Relaxed structures: P21/c La2SiO5(10-1) on Pmn21 Ag3AsS4(010)

2 cells of La2SiO5(10-1) on 3 of Ag3AsS4(010), with [010] along [100]; the film is strained by +3.0% and +1.6% in the plane and −1.4% along its normal. The learned potential PET-MAD placed the film on the substrate, for up to three pairs of terminations. DFT then relaxed up to 6 Å on each side of the interface, with the rest of the substrate held and the rest of the film rigid, and the same atoms of each slab alone.

The strained slab of P21/c La2SiO5(10-1) alone (48 La, 120 O and 24 Si atoms), relaxed in r2SCAN+rVV10:
192
Lattice="0 7.7247 0 -19.6734 0 0 0 0 32" pbc="T T F"
O -12.345 2.157 7.101
O -2.508 2.156 7.101
O -15.837 6.566 7.368
O -6 6.566 7.368
O -13.794 4.572 7.538
O -3.959 4.57 7.537
O -18.399 0.054 7.558
O -8.563 0.055 7.558
O -18.509 3.824 7.771
O -8.673 3.825 7.771
La -13.726 0.185 7.953
La -3.889 0.185 7.953
La -10.012 1.943 8.017
La -0.174 1.943 8.017
Si -12.933 3.334 8.095
Si -3.096 3.333 8.095
Si -16.962 7.378 8.233
Si -7.126 7.378 8.233
La -16.076 4.3 8.378
La -6.24 4.3 8.378
La -9.895 5.726 8.408
La -0.058 5.726 8.408
O -11.454 7.607 8.68
O -1.617 7.606 8.68
O -16.155 0.905 8.86
O -6.318 0.905 8.859
O -11.581 3.838 8.92
O -1.744 3.838 8.919
O -13.983 2.461 9.037
O -4.145 2.459 9.039
O -17.453 6.189 9.302
O -7.616 6.189 9.302
O -13.852 7.318 10.204
O -4.015 7.318 10.203
O -9.884 1.86 10.479
O -0.048 1.86 10.479
O -17.272 3.187 10.498
O -7.435 3.186 10.498
O -15.175 4.91 10.569
O -5.338 4.91 10.568
O -10.124 5.744 10.719
O -0.288 5.744 10.719
La -15.217 1.683 10.981
La -5.38 1.683 10.981
La -11.521 7.697 11.114
La -1.685 7.697 11.114
Si -14.42 6.163 11.243
Si -4.583 6.163 11.243
Si -18.379 2.311 11.339
Si -8.542 2.31 11.339
La -11.467 3.822 11.458
La -1.631 3.822 11.458
La -17.613 5.474 11.601
La -7.777 5.474 11.601
O -12.811 1.882 11.86
O -2.974 1.882 11.861
O -17.627 1.045 11.99
O -7.791 1.045 11.99
O -13.058 5.723 12.05
O -3.222 5.722 12.05
O -15.503 6.995 12.149
O -5.666 6.995 12.149
O -18.982 3.428 12.397
O -9.146 3.428 12.397
O -15.321 2.281 13.328
O -5.484 2.281 13.328
O -18.821 6.409 13.576
O -8.984 6.409 13.576
O -11.396 0.024 13.65
O -1.559 0.024 13.65
O -16.685 4.68 13.726
O -6.848 4.68 13.726
O -11.606 3.857 13.872
O -1.77 3.857 13.872
La -16.677 0.22 14.139
La -6.84 0.22 14.139
La -13.003 1.89 14.258
La -3.166 1.89 14.258
Si -15.905 3.425 14.37
Si -6.069 3.425 14.37
Si -10.056 7.275 14.479
Si -0.22 7.275 14.479
La -12.964 5.744 14.608
La -3.127 5.744 14.608
La -19.137 4.075 14.732
La -9.301 4.075 14.732
O -14.33 7.702 14.998
O -4.493 7.702 14.998
O -19.113 0.788 15.139
O -9.277 0.788 15.139
O -14.56 3.841 15.211
O -4.723 3.841 15.211
O -16.977 2.582 15.284
O -7.141 2.582 15.284
O -10.639 6.154 15.536
O -0.802 6.154 15.536
O -16.808 7.28 16.469
O -6.971 7.28 16.469
O -10.463 3.125 16.722
O -0.627 3.125 16.722
O -12.884 1.87 16.79
O -3.048 1.87 16.79
O -18.169 4.923 16.858
O -8.333 4.923 16.858
O -13.118 5.729 17.009
O -3.281 5.729 17.009
La -18.144 1.633 17.273
La -8.308 1.633 17.273
La -14.483 7.689 17.396
La -4.646 7.689 17.396
Si -17.391 6.158 17.525
Si -7.554 6.158 17.525
Si -11.54 2.284 17.633
Si -1.703 2.284 17.633
La -14.444 3.818 17.743
La -4.607 3.818 17.743
La -10.771 5.487 17.866
La -0.935 5.487 17.866
O -15.838 1.849 18.132
O -6.001 1.849 18.132
O -10.763 1.029 18.28
O -0.926 1.029 18.28
O -16.052 5.68 18.352
O -6.216 5.68 18.352
O -18.462 7.024 18.427
O -8.626 7.024 18.427
O -12.126 3.428 18.675
O -2.289 3.428 18.675
O -18.301 2.281 19.605
O -8.464 2.281 19.605
O -14.376 0.024 19.928
O -4.539 0.024 19.928
O -11.964 6.409 19.854
O -2.127 6.409 19.854
O -19.647 4.661 19.994
O -9.81 4.661 19.994
O -14.633 3.843 20.138
O -4.796 3.843 20.138
La -19.671 0.231 20.403
La -9.834 0.231 20.403
La -15.973 1.891 20.54
La -6.137 1.891 20.54
Si -18.903 3.4 20.659
Si -9.066 3.4 20.659
Si -13.036 7.27 20.751
Si -3.199 7.27 20.751
La -15.944 5.735 20.887
La -6.107 5.735 20.887
La -12.239 4.025 21.02
La -2.403 4.025 21.02
O -17.323 7.709 21.287
O -7.486 7.709 21.287
O -12.266 0.787 21.425
O -2.429 0.787 21.425
O -10.172 2.534 21.505
O -0.335 2.534 21.505
O -17.566 3.854 21.516
O -7.729 3.854 21.516
O -13.626 6.133 21.797
O -3.789 6.133 21.797
O -9.979 7.282 22.692
O -0.142 7.282 22.692
O -13.475 3.282 22.965
O -3.639 3.282 22.965
O -15.878 1.898 23.065
O -6.042 1.898 23.065
O -11.303 4.858 23.096
O -1.466 4.858 23.096
O -15.985 5.819 23.31
O -6.148 5.819 23.31
La -17.538 0.003 23.602
La -7.702 0.003 23.602
La -11.376 1.421 23.618
La -1.539 1.421 23.618
Si -10.482 6.085 23.746
Si -0.645 6.085 23.746
Si -14.529 2.396 23.892
Si -4.692 2.396 23.892
La -17.451 3.772 23.977
La -7.614 3.772 23.977
La -13.754 5.546 24.05
La -3.918 5.546 24.05
O -18.78 1.882 24.228
O -8.943 1.882 24.228
O -13.676 1.14 24.427
O -3.839 1.14 24.427
O -18.89 5.658 24.414
O -9.053 5.658 24.414
O -11.591 6.905 24.617
O -1.754 6.905 24.617
O -15.117 3.561 24.892
O -5.281 3.561 24.892
